Relaxed structures: I41/amd Sn(110) on R-3m Ge4As2Te7(0001)

9 cells of Sn(110) on 8 of Ge4As2Te7(0001), with [1-10] along [1-210]; the film is strained by +0.4% and +0.1% in the plane and +0.0% along its normal. The learned potential PET-MAD placed the film on the substrate, for up to three pairs of terminations. DFT then relaxed up to 6 Å on each side of the interface, with the rest of the substrate held and the rest of the film rigid, and the same atoms of each slab alone.

The interface (As16Ge32Sn54Te56), relaxed in r2SCAN+rVV10:
158
Lattice="-8.2846 0 0 4.1423 -14.3493 0 0 0 48" pbc="T T F"
Te -2.07 -10.761 7.244
Te 2.073 -10.761 7.244
Te -4.141 -7.174 7.244
Te 0.001 -7.174 7.244
Te -6.212 -3.586 7.244
Te -2.07 -3.586 7.244
Te -8.283 0.001 7.244
Te -4.141 0.001 7.244
As -4.141 -11.957 8.781
As 0.001 -11.957 8.781
As -2.07 -8.37 8.781
As 2.072 -8.37 8.781
As -4.142 -4.783 8.781
As 0.001 -4.783 8.781
As -6.213 -1.196 8.781
As -2.07 -1.196 8.781
Te -2.067 -13.152 10.616
Te 2.075 -13.152 10.616
Te -4.138 -9.564 10.616
Te 0.004 -9.564 10.616
Te -6.209 -5.977 10.616
Te -2.067 -5.977 10.616
Te -4.138 -2.39 10.616
Te 0.004 -2.39 10.616
Ge -2.071 -10.762 12.281
Ge 2.071 -10.762 12.281
Ge -4.142 -7.175 12.281
Ge 0 -7.175 12.281
Ge -6.213 -3.587 12.281
Ge -2.071 -3.587 12.281
Ge -4.142 0 12.281
Ge 0 0 12.281
Te -4.142 -11.958 14.077
Te 0 -11.958 14.077
Te -2.071 -8.37 14.077
Te 2.071 -8.37 14.077
Te -4.142 -4.783 14.077
Te 0 -4.783 14.077
Te -6.213 -1.196 14.077
Te -2.071 -1.196 14.077
Ge -2.071 -13.153 15.789
Ge 2.071 -13.153 15.789
Ge -4.142 -9.566 15.789
Ge 0 -9.566 15.789
Ge -6.213 -5.979 15.789
Ge -2.071 -5.979 15.789
Ge -4.142 -2.391 15.789
Ge 0 -2.391 15.789
Te -2.071 -10.762 17.55
Te 2.071 -10.762 17.55
Te -4.142 -7.175 17.55
Te 0 -7.175 17.55
Te -6.213 -3.587 17.55
Te -2.071 -3.587 17.55
Te -4.142 0 17.55
Te 0 0 17.55
Ge -4.142 -11.958 19.31
Ge 0 -11.958 19.31
Ge -2.071 -8.37 19.31
Ge 2.071 -8.37 19.31
Ge -4.142 -4.783 19.31
Ge 0 -4.783 19.31
Ge -6.213 -1.196 19.31
Ge -2.071 -1.196 19.31
Te -2.071 -13.153 21.023
Te 2.071 -13.153 21.023
Te -4.142 -9.566 21.023
Te 0 -9.566 21.023
Te -6.213 -5.979 21.023
Te -2.071 -5.979 21.023
Te -4.142 -2.391 21.023
Te 0 -2.391 21.023
Ge -2.071 -10.762 22.819
Ge 2.071 -10.762 22.819
Ge -4.142 -7.175 22.819
Ge 0 -7.175 22.819
Ge -6.213 -3.587 22.819
Ge -2.071 -3.587 22.819
Ge -4.142 0 22.819
Ge 0 0 22.819
Te -4.148 -11.963 24.518
Te 0.001 -11.983 24.509
Te -2.062 -8.378 24.487
Te 2.079 -8.379 24.494
Te -4.147 -4.792 24.525
Te 0.001 -4.809 24.479
Te -6.218 -1.202 24.481
Te -2.053 -1.204 24.49
As -2.074 -13.091 26.32
As 2.097 -13.077 26.325
As -4.168 -9.61 26.259
As -6.17 -5.896 26.307
As -2.074 -5.91 26.325
As -0.025 -2.365 26.289
As -0.03 -9.548 26.411
As -4.16 -2.407 26.366
Te -4.137 -7.186 27.814
Te -2.073 -10.783 27.933
Te 2.08 -10.77 27.941
Te -6.202 -3.594 27.937
Te -2.068 -3.587 27.929
Te -0.006 -0.07 27.925
Te -4.145 -0.004 27.854
Te -0.012 -7.199 27.964
Sn 0.007 -11.526 30.507
Sn 0.037 -4.936 30.453
Sn -4.129 -12.762 30.583
Sn -4.149 -3.526 30.573
Sn -4.185 -9.739 30.66
Sn -0.005 -1.935 30.665
Sn 0.046 -8.536 30.757
Sn -4.143 -6.623 30.806
Sn -4.1 -0.499 30.862
Sn 1.925 -13.162 32.533
Sn 1.706 -6.745 32.482
Sn -6.549 -0.345 32.511
Sn -2.168 -11.538 32.588
Sn -2.099 -5.186 32.565
Sn -6.356 -3.618 32.598
Sn 1.965 -10.097 32.682
Sn -2.233 -8.402 32.654
Sn -2.154 -2.101 32.703
Sn -0.242 -12.832 34.714
Sn -0.234 -9.624 34.734
Sn -4.444 -7.981 34.689
Sn -4.351 -4.878 34.72
Sn -4.418 -1.606 34.679
Sn -0.293 -0.046 34.732
Sn -4.334 -11.284 34.765
Sn -0.266 -6.434 34.756
Sn -0.201 -3.3 34.769
Sn -2.417 -13.323 36.767
Sn 1.725 -11.729 36.767
Sn -2.417 -10.135 36.767
Sn 1.725 -8.54 36.767
Sn -2.417 -6.946 36.767
Sn -6.559 -5.351 36.767
Sn -2.417 -3.757 36.767
Sn -6.559 -2.163 36.767
Sn -2.417 -0.568 36.767
Sn -0.345 -14.13 38.89
Sn -4.487 -12.535 38.89
Sn -0.345 -10.941 38.89
Sn -4.487 -9.347 38.89
Sn -0.345 -7.752 38.89
Sn -4.487 -6.158 38.89
Sn -0.345 -4.564 38.89
Sn -4.487 -2.969 38.89
Sn -0.345 -1.375 38.89
Sn 1.726 -13.326 40.868
Sn -2.416 -11.731 40.868
Sn 1.726 -10.137 40.868
Sn -2.416 -8.543 40.868
Sn 1.726 -6.948 40.868
Sn -2.416 -5.354 40.868
Sn -6.559 -3.76 40.868
Sn -2.416 -2.165 40.868
Sn -6.559 -0.571 40.868

The strained slab of I41/amd Sn(110) alone (Sn54), relaxed in r2SCAN+rVV10:
54
Lattice="-8.2846 0 0 4.1423 -14.3493 0 0 0 24" pbc="T T F"
Sn -4.119 -13.103 6.835
Sn 0.023 -11.509 6.835
Sn -4.119 -9.914 6.835
Sn 0.023 -8.32 6.835
Sn -4.118 -6.726 6.835
Sn 0.023 -5.131 6.834
Sn -4.118 -3.537 6.835
Sn 0.023 -1.942 6.835
Sn -4.118 -0.348 6.835
Sn 1.895 -13.167 8.754
Sn -2.248 -11.573 8.754
Sn 1.895 -9.979 8.754
Sn -2.247 -8.384 8.754
Sn 1.894 -6.79 8.754
Sn -2.247 -5.195 8.754
Sn -6.39 -3.601 8.753
Sn -2.248 -2.007 8.754
Sn -6.39 -0.412 8.754
Sn -0.196 -12.891 10.992
Sn -4.338 -11.297 10.992
Sn -0.195 -9.703 10.992
Sn -4.338 -8.108 10.991
Sn -0.195 -6.514 10.991
Sn -4.338 -4.919 10.992
Sn -0.195 -3.325 10.991
Sn -4.338 -1.731 10.992
Sn -0.195 -0.137 10.991
Sn -2.428 -13.225 13.007
Sn 1.714 -11.631 13.007
Sn -2.428 -10.036 13.007
Sn 1.714 -8.442 13.007
Sn -2.428 -6.848 13.007
Sn -6.57 -5.253 13.007
Sn -2.428 -3.659 13.007
Sn -6.57 -2.064 13.007
Sn -2.428 -0.47 13.007
Sn -0.356 -14.032 15.13
Sn -4.498 -12.437 15.13
Sn -0.356 -10.843 15.13
Sn -4.498 -9.248 15.13
Sn -0.356 -7.654 15.13
Sn -4.498 -6.06 15.13
Sn -0.356 -4.465 15.13
Sn -4.498 -2.871 15.13
Sn -0.356 -1.277 15.13
Sn 1.715 -13.227 17.109
Sn -2.427 -11.633 17.109
Sn 1.715 -10.039 17.109
Sn -2.427 -8.444 17.109
Sn 1.715 -6.85 17.109
Sn -2.427 -5.256 17.109
Sn -6.57 -3.661 17.109
Sn -2.427 -2.067 17.109
Sn -6.57 -0.472 17.109
